Relaxed structures from a DFT study of interstitial Zn at the Ga core of the 30° Shockley partial in GaAs (F-43m)

They can include metastable forms and reference structures, such as a clean host or a free molecule. Learned potentials proposed many of the starting structures, and made any amorphous part.

The defect in the dipole's cell (As288Ga288Zn, charge +2), relaxed in r2SCAN:
577
Lattice="21.4436 -19.6645 0.9696 20.3312 19.6645 -0.8532 0 0 16.0337" pbc="T T T"
As 12.492 9.401 -0.356
Ga 28.717 10.228 -0.283
As 17.192 6.133 -0.181
Ga 26.444 6.947 -0.193
As 19.485 9.395 -0.164
As 26.421 9.394 -0.205
Ga 14.825 10.208 -0.235
Ga 21.8 10.209 -0.156
As 14.853 12.673 -0.214
Ga 24.112 13.479 -0.151
As 21.905 2.853 -0.063
Ga 17.257 3.682 -0.113
Ga 24.203 3.678 -0.083
As 24.143 6.127 -0.144
Ga 19.511 6.942 -0.147
As 21.802 12.663 -0.126
Ga 17.187 13.479 -0.138
As 17.252 15.938 -0.055
As 24.135 15.932 -0.079
Ga 19.586 16.775 -0.027
As 12.969 -0.457 0.144
Ga 15.214 0.413 0.057
Ga 22.021 0.402 0.056
Ga 12.987 -2.917 0.289
Ga 26.85 -2.876 0.257
As 29.283 -6.954 0.412
As 31.623 -3.632 0.428
Ga 10.728 -6.303 0.47
Ga 31.613 -6.117 0.508
As 10.756 -3.895 0.476
As 8.39 -7.005 0.596
Ga 6.099 -2.901 0.718
Ga 33.97 -2.854 0.801
As 6.139 -0.428 0.858
Ga 3.903 0.444 0.963
As 34.056 -0.364 1.107
As 41.232 -0.425 1.095
Ga 38.958 0.428 1.153
As 4.221 2.885 1.201
Ga 6.584 3.684 1.267
As 6.636 6.141 1.371
Ga 34.487 3.772 1.489
As 34.525 6.204 1.529
Ga 8.982 6.922 1.561
Ga 11.326 10.238 1.624
As 11.427 2.807 1.685
As 32.184 3.006 1.683
As 13.687 6.128 1.725
Ga 29.895 7.007 1.684
As 29.888 9.442 1.697
As 9.582 -0.622 1.765
Ga 13.742 3.672 1.802
As 27.613 6.143 1.802
Ga 16.014 6.944 1.808
As 15.998 9.402 1.783
As 22.957 9.392 1.845
Ga 18.323 10.21 1.838
Ga 25.264 10.206 1.809
As 25.26 12.656 1.835
As 18.43 2.857 1.916
As 25.368 2.858 1.926
Ga 20.738 3.674 1.929
Ga 27.654 3.693 1.877
As 20.675 6.125 1.867
Ga 22.984 6.941 1.861
As 18.338 12.668 1.869
Ga 20.658 13.485 1.889
As 30.007 -0.425 1.995
Ga 25.495 0.408 2.041
As 20.709 15.942 1.97
Ga 23.027 16.774 1.954
As 16.278 -0.415 2.118
As 23.205 -0.423 2.064
Ga 11.766 0.394 2.078
Ga 18.574 0.41 2.077
As 18.742 -16.778 2.201
Ga 21.058 -15.949 2.171
As 21.11 -13.497 2.249
As 21.039 -3.686 2.197
Ga 16.409 -2.867 2.22
Ga 23.349 -2.874 2.204
Ga 16.504 -12.657 2.306
Ga 23.432 -12.682 2.261
As 16.502 -10.212 2.333
As 23.449 -10.227 2.292
Ga 18.813 -9.4 2.29
Ga 25.774 -9.42 2.338
As 18.788 -6.95 2.276
As 25.762 -6.962 2.314
Ga 21.1 -6.138 2.262
As 14.116 -3.703 2.308
As 28.04 -3.691 2.303
Ga 14.155 -6.155 2.352
Ga 28.086 -6.151 2.39
Ga 9.555 -3.01 2.408
Ga 30.356 -2.848 2.352
As 30.447 -10.266 2.49
Ga 11.873 -9.434 2.467
As 11.86 -6.994 2.495
As 32.788 -6.947 2.546
Ga 32.091 0.692 2.493
Ga 7.231 -6.199 2.615
Ga 35.124 -6.149 2.737
As 7.249 -3.756 2.668
Ga 7.493 0.413 2.745
As 35.173 -3.673 2.807
Ga 37.532 -2.891 2.913
As 2.834 -0.426 2.972
Ga 0.556 0.425 3.029
As 37.734 -0.425 3.094
Ga 35.485 0.475 3.252
As 7.796 2.825 3.26
As 35.611 2.921 3.459
Ga 10.171 3.582 3.612
As 10.163 6.068 3.598
Ga 33.376 7.002 3.559
Ga 31.06 3.861 3.71
As 31.047 6.269 3.686
Ga 12.491 6.924 3.704
As 12.492 9.401 3.654
Ga 28.731 10.229 3.723
As 14.926 2.853 3.85
As 17.187 6.126 3.829
Ga 26.453 6.957 3.811
As 19.486 9.394 3.844
As 26.428 9.404 3.802
Ga 14.821 10.222 3.77
As 14.839 12.692 3.789
As 21.911 2.854 3.945
As 28.828 2.864 3.861
Ga 17.251 3.672 3.901
Ga 24.206 3.678 3.924
As 24.152 6.129 3.863
Ga 19.507 6.939 3.863
Ga 21.803 10.211 3.853
As 21.814 12.668 3.882
Ga 17.173 13.491 3.869
Ga 24.128 13.488 3.856
As 24.179 15.946 3.927
Ga 28.884 0.387 4.023
As 17.224 15.952 3.952
Ga 19.557 16.777 3.98
As 19.762 -0.418 4.074
As 26.612 -0.428 4.083
Ga 15.058 0.41 4.093
Ga 22.052 0.405 4.059
As 22.189 -16.78 4.168
Ga 24.52 -15.951 4.182
Ga 17.6 -15.939 4.22
As 17.576 -3.689 4.222
As 24.524 -3.696 4.232
Ga 19.877 -2.868 4.193
As 12.734 -0.436 4.201
As 17.642 -13.488 4.294
As 24.585 -13.497 4.269
Ga 19.958 -12.673 4.261
Ga 26.918 -12.689 4.335
As 19.966 -10.22 4.292
Ga 15.35 -9.405 4.35
Ga 22.284 -9.409 4.292
As 15.327 -6.96 4.341
As 22.263 -6.956 4.276
Ga 17.631 -6.139 4.282
Ga 24.582 -6.15 4.303
Ga 12.94 -2.884 4.301
Ga 26.836 -2.874 4.271
As 13.049 -10.233 4.436
As 26.948 -10.227 4.356
As 29.292 -6.942 4.418
As 31.646 -3.595 4.418
Ga 29.282 -9.418 4.466
Ga 10.669 -6.139 4.487
Ga 31.62 -6.086 4.51
As 10.637 -3.661 4.5
As 8.382 -6.99 4.605
Ga 6.169 -2.903 4.721
Ga 34.025 -2.866 4.828
As 6.414 -0.44 4.816
Ga 4.091 0.417 4.935
Ga 32.231 0.656 4.985
As 41.129 -0.421 5.104
As 34.361 -0.437 5.229
Ga 38.842 0.429 5.17
As 4.25 2.873 5.2
Ga 6.599 3.675 5.261
As 6.647 6.136 5.368
Ga 34.503 3.789 5.498
As 34.533 6.218 5.545
Ga 8.987 6.923 5.562
Ga 11.325 10.246 5.63
As 11.385 2.784 5.716
As 32.224 2.997 5.657
As 13.675 6.112 5.738
Ga 29.893 7.016 5.716
As 29.888 9.448 5.717
Ga 13.722 3.648 5.819
Ga 27.654 3.696 5.845
As 27.611 6.146 5.809
Ga 16.005 6.937 5.814
As 15.992 9.399 5.785
Ga 18.319 10.21 5.841
Ga 25.264 10.201 5.818
As 25.255 12.649 5.849
As 18.437 2.858 5.923
As 25.368 2.858 5.935
Ga 20.745 3.673 5.938
As 20.678 6.124 5.874
Ga 22.987 6.938 5.866
As 22.957 9.389 5.853
As 18.337 12.669 5.868
Ga 20.658 13.488 5.89
Ga 23.03 16.782 5.944
As 30.217 -0.365 5.989
As 20.711 15.946 5.962
As 16.304 -0.42 6.068
As 23.189 -0.424 6.092
Ga 18.595 0.409 6.053
Ga 25.471 0.408 6.071
As 18.715 -16.779 6.21
Ga 21.039 -15.949 6.179
As 21.038 -3.686 6.213
Ga 16.411 -2.871 6.215
Ga 23.346 -2.874 6.217
As 21.102 -13.496 6.257
Ga 16.51 -12.652 6.317
Ga 23.425 -12.675 6.271
As 16.505 -10.207 6.347
As 23.449 -10.22 6.3
Ga 18.815 -9.398 6.303
Ga 25.776 -9.411 6.348
As 25.772 -6.952 6.322
As 18.787 -6.948 6.29
Ga 14.161 -6.158 6.347
Ga 21.099 -6.138 6.275
As 14.119 -3.707 6.287
As 28.067 -3.668 6.303
Ga 30.389 -2.806 6.342
Ga 11.626 0.383 6.274
Ga 11.875 -9.437 6.441
As 11.864 -6.999 6.437
Ga 28.098 -6.133 6.394
As 30.449 -10.264 6.495
As 32.785 -6.939 6.552
Ga 7.226 -6.214 6.635
Ga 9.523 -3.009 6.625
As 7.224 -3.775 6.714
Ga 35.124 -6.155 6.764
As 35.172 -3.689 6.853
Ga 37.525 -2.881 6.94
As 2.858 -0.415 6.904
Ga 7.351 0.434 6.944
Ga 0.567 0.426 6.974
As 37.708 -0.419 7.177
As 9.516 -0.616 7.254
Ga 35.436 0.47 7.288
As 7.759 2.852 7.288
As 35.607 2.917 7.472
Ga 10.149 3.6 7.634
As 10.154 6.08 7.609
Ga 33.371 7.015 7.57
Ga 31.063 3.759 7.689
As 31.069 6.2 7.686
Ga 12.487 6.929 7.712
As 12.492 9.404 7.66
Ga 28.72 10.224 7.736
As 17.192 6.135 7.834
Ga 26.449 6.945 7.821
As 26.423 9.393 7.813
Ga 14.825 10.211 7.779
As 14.852 12.676 7.799
Ga 28.972 0.457 7.945
As 14.947 2.851 7.856
As 28.805 2.895 7.859
Ga 17.257 3.684 7.903
Ga 24.212 3.676 7.934
As 24.148 6.125 7.875
Ga 19.51 6.944 7.868
As 19.484 9.397 7.85
Ga 21.799 10.21 7.859
As 21.801 12.664 7.889
Ga 17.184 13.485 7.875
Ga 24.111 13.48 7.864
As 24.134 15.933 7.935
As 21.912 2.853 7.957
As 17.249 15.944 7.953
Ga 19.583 16.779 7.986
As 19.731 -0.413 8.095
As 26.693 -0.415 8.059
Ga 15.213 0.413 8.075
Ga 22.033 0.403 8.083
As 22.191 -16.781 8.164
Ga 24.524 -15.954 8.178
Ga 17.59 -15.941 8.237
As 17.562 -3.682 8.233
As 24.539 -3.686 8.238
Ga 19.867 -2.864 8.203
As 12.968 -0.457 8.162
As 17.643 -13.489 8.306
As 24.587 -13.5 8.267
Ga 19.957 -12.673 8.272
Ga 26.923 -12.699 8.335
As 19.971 -10.22 8.301
Ga 22.288 -9.406 8.302
As 22.271 -6.952 8.284
Ga 17.621 -6.134 8.293
Ga 24.591 -6.142 8.309
Ga 12.987 -2.917 8.306
Ga 26.855 -2.866 8.268
As 13.028 -10.207 8.448
As 26.95 -10.234 8.362
Ga 15.34 -9.401 8.36
As 15.313 -6.953 8.353
As 29.29 -6.944 8.426
As 31.635 -3.596 8.427
Ga 29.282 -9.421 8.473
Ga 10.728 -6.303 8.488
Ga 31.617 -6.086 8.52
As 10.756 -3.896 8.494
As 8.391 -7.008 8.615
Ga 6.098 -2.901 8.733
Ga 33.993 -2.837 8.853
As 6.136 -0.427 8.87
Ga 3.899 0.444 8.972
As 41.222 -0.422 9.103
As 34.195 -0.383 9.249
Ga 38.94 0.423 9.156
As 4.22 2.885 9.216
Ga 6.583 3.685 9.283
As 6.636 6.142 9.387
Ga 34.506 3.771 9.514
As 34.532 6.205 9.55
Ga 8.981 6.923 9.577
Ga 11.325 10.243 9.639
As 11.426 2.807 9.702
As 32.198 3.028 9.705
As 13.687 6.128 9.741
Ga 29.906 7 9.704
As 29.892 9.437 9.719
As 9.579 -0.622 9.78
Ga 13.741 3.672 9.818
As 27.619 6.147 9.821
Ga 16.014 6.944 9.823
As 15.998 9.401 9.797
Ga 25.264 10.207 9.824
As 18.43 2.859 9.932
As 25.381 2.858 9.947
Ga 20.739 3.675 9.945
Ga 27.665 3.698 9.877
As 20.674 6.126 9.882
Ga 22.983 6.942 9.875
As 22.956 9.393 9.86
Ga 18.322 10.211 9.852
As 18.338 12.668 9.881
As 25.259 12.656 9.85
Ga 20.658 13.487 9.904
As 30.047 -0.423 10.008
As 20.709 15.943 9.982
Ga 23.026 16.775 9.968
As 16.277 -0.415 10.135
As 23.237 -0.418 10.09
Ga 11.763 0.394 10.094
Ga 18.573 0.411 10.094
Ga 25.538 0.409 10.061
As 18.733 -16.782 10.213
Ga 21.049 -15.95 10.185
As 21.047 -3.682 10.215
Ga 16.409 -2.866 10.238
Ga 23.358 -2.87 10.222
Ga 32.181 0.657 10.18
As 21.109 -13.497 10.264
Ga 16.507 -12.655 10.325
Ga 23.431 -12.682 10.277
As 23.45 -10.226 10.308
Ga 18.816 -9.398 10.308
As 25.766 -6.959 10.33
As 18.792 -6.947 10.293
Ga 21.104 -6.134 10.279
As 14.116 -3.702 10.326
As 28.05 -3.686 10.315
As 16.505 -10.21 10.351
Ga 25.775 -9.417 10.354
Ga 14.156 -6.154 10.37
Ga 28.091 -6.147 10.403
Ga 9.554 -3.01 10.424
Ga 30.371 -2.851 10.362
As 30.447 -10.264 10.506
Ga 11.875 -9.433 10.487
As 11.861 -6.994 10.514
As 32.79 -6.941 10.557
Ga 7.23 -6.199 10.631
As 7.248 -3.756 10.684
Ga 35.133 -6.164 10.763
As 35.193 -3.699 10.835
Ga 7.489 0.413 10.759
Ga 37.55 -2.895 10.936
As 2.836 -0.425 10.983
Ga 0.559 0.426 11.036
As 37.796 -0.437 11.143
Ga 35.531 0.396 11.212
As 7.795 2.825 11.276
As 35.626 2.871 11.468
Ga 10.169 3.582 11.628
As 10.162 6.067 11.614
Ga 33.387 7.002 11.577
Ga 31.085 3.851 11.736
As 31.062 6.263 11.713
Ga 12.491 6.923 11.719
As 12.492 9.399 11.668
Ga 28.73 10.23 11.739
As 17.186 6.126 11.845
Ga 26.451 6.958 11.826
As 26.427 9.406 11.819
Ga 14.824 10.21 11.789
As 14.846 12.676 11.81
As 14.925 2.853 11.866
As 28.841 2.901 11.889
Ga 17.249 3.672 11.916
Ga 24.207 3.68 11.936
As 24.151 6.131 11.878
Ga 19.506 6.94 11.878
As 19.485 9.395 11.86
Ga 21.802 10.212 11.868
As 21.813 12.669 11.897
Ga 17.18 13.479 11.888
Ga 24.127 13.489 11.872
As 24.178 15.947 11.942
Ga 28.943 0.453 12.009
As 21.911 2.856 11.959
As 17.238 15.937 11.971
Ga 19.568 16.773 12
As 19.765 -0.416 12.088
As 26.676 -0.42 12.122
Ga 15.056 0.41 12.108
Ga 22.056 0.406 12.071
As 22.188 -16.779 12.181
Ga 24.519 -15.95 12.196
Ga 17.596 -15.948 12.237
As 17.578 -3.688 12.238
As 24.538 -3.687 12.25
Ga 19.878 -2.867 12.208
As 12.731 -0.436 12.217
As 17.645 -13.495 12.31
As 24.586 -13.497 12.284
Ga 19.959 -12.674 12.278
As 19.968 -10.22 12.309
Ga 22.286 -9.406 12.309
As 22.269 -6.951 12.293
Ga 17.632 -6.138 12.299
Ga 24.589 -6.144 12.32
Ga 12.939 -2.884 12.318
Ga 26.857 -2.874 12.288
Ga 26.918 -12.688 12.351
As 26.949 -10.226 12.372
Ga 15.353 -9.404 12.367
As 15.328 -6.959 12.358
As 29.295 -6.941 12.434
As 31.654 -3.594 12.439
As 13.052 -10.233 12.456
Ga 29.284 -9.418 12.483
Ga 10.668 -6.137 12.504
Ga 31.625 -6.089 12.526
As 10.635 -3.66 12.517
As 8.381 -6.989 12.621
Ga 6.168 -2.902 12.737
Ga 32.314 0.686 12.681
Ga 34.038 -2.883 12.844
As 6.414 -0.439 12.832
Ga 4.09 0.417 12.95
As 41.169 -0.426 13.128
Ga 38.897 0.428 13.183
As 4.249 2.873 13.215
As 34.415 -0.447 13.262
Ga 6.598 3.674 13.277
As 6.646 6.135 13.384
Ga 34.538 3.765 13.503
As 34.539 6.199 13.561
Ga 8.986 6.921 13.579
Ga 11.326 10.239 13.645
As 11.384 2.784 13.733
As 32.251 2.959 13.712
Ga 29.891 7.018 13.73
As 29.887 9.449 13.733
Ga 13.722 3.647 13.836
As 13.675 6.111 13.754
As 27.608 6.152 13.827
Ga 16.006 6.934 13.833
As 15.994 9.394 13.806
Ga 25.262 10.202 13.834
As 18.435 2.858 13.938
As 25.36 2.86 13.95
Ga 27.641 3.705 13.873
As 20.676 6.125 13.889
Ga 22.984 6.94 13.882
As 22.955 9.39 13.869
Ga 18.321 10.205 13.861
As 25.253 12.65 13.866
As 18.34 12.663 13.889
Ga 20.661 13.485 13.909
Ga 20.742 3.674 13.951
As 20.716 15.942 13.983
Ga 23.034 16.781 13.964
As 16.302 -0.42 14.081
As 23.189 -0.424 14.101
As 30.299 -0.371 14.1
Ga 18.591 0.41 14.065
Ga 25.469 0.411 14.08
As 18.727 -16.779 14.226
Ga 21.046 -15.947 14.196
As 21.039 -3.686 14.228
Ga 16.41 -2.871 14.23
Ga 23.348 -2.874 14.231
As 21.106 -13.494 14.274
Ga 16.513 -12.657 14.331
Ga 23.428 -12.674 14.287
As 23.452 -10.219 14.316
Ga 18.816 -9.399 14.319
As 18.788 -6.949 14.307
As 25.775 -6.949 14.339
Ga 21.1 -6.138 14.291
As 14.118 -3.707 14.303
As 28.075 -3.665 14.326
Ga 11.626 0.383 14.291
As 16.505 -10.211 14.364
Ga 25.779 -9.41 14.364
Ga 14.16 -6.158 14.363
Ga 28.103 -6.135 14.412
Ga 30.411 -2.846 14.389
As 30.448 -10.266 14.512
Ga 11.874 -9.436 14.457
As 11.863 -6.998 14.453
As 32.787 -6.946 14.568
Ga 9.522 -3.008 14.642
Ga 7.224 -6.211 14.651
As 7.223 -3.773 14.731
Ga 35.129 -6.171 14.78
As 35.181 -3.705 14.865
As 2.87 -0.416 14.927
Ga 37.54 -2.905 14.957
Ga 0.585 0.426 15
Ga 7.35 0.434 14.962
As 37.784 -0.445 15.194
As 9.515 -0.615 15.273
Ga 35.55 0.464 15.281
As 7.758 2.852 15.305
Zn 32.399 0.386 15.37
As 35.63 2.913 15.496
As 10.153 6.079 15.626
Ga 33.373 7.01 15.58
Ga 10.148 3.6 15.651
Ga 31.041 3.767 15.728
As 31.065 6.203 15.7
Ga 12.487 6.926 15.729
As 14.947 2.851 15.873
As 28.787 2.891 15.879
Ga 28.913 0.451 16.011
As 19.723 -0.415 16.105
As 26.651 -0.427 16.076
As 22.196 -16.781 16.182
Ga 24.527 -15.955 16.196
As 17.56 -3.684 16.248
Ga 19.864 -2.866 16.218
Ga 17.612 -15.937 16.255
As 17.647 -13.488 16.323
As 24.588 -13.501 16.284
Ga 19.962 -12.672 16.289
As 19.971 -10.22 16.318
Ga 22.288 -9.407 16.319
As 22.269 -6.954 16.3
Ga 17.619 -6.136 16.308
Ga 24.588 -6.146 16.327
As 24.533 -3.691 16.255
Ga 26.923 -12.701 16.353
As 26.947 -10.237 16.379
Ga 15.339 -9.404 16.375
As 15.312 -6.955 16.369
As 13.027 -10.212 16.462
Ga 29.279 -9.429 16.49
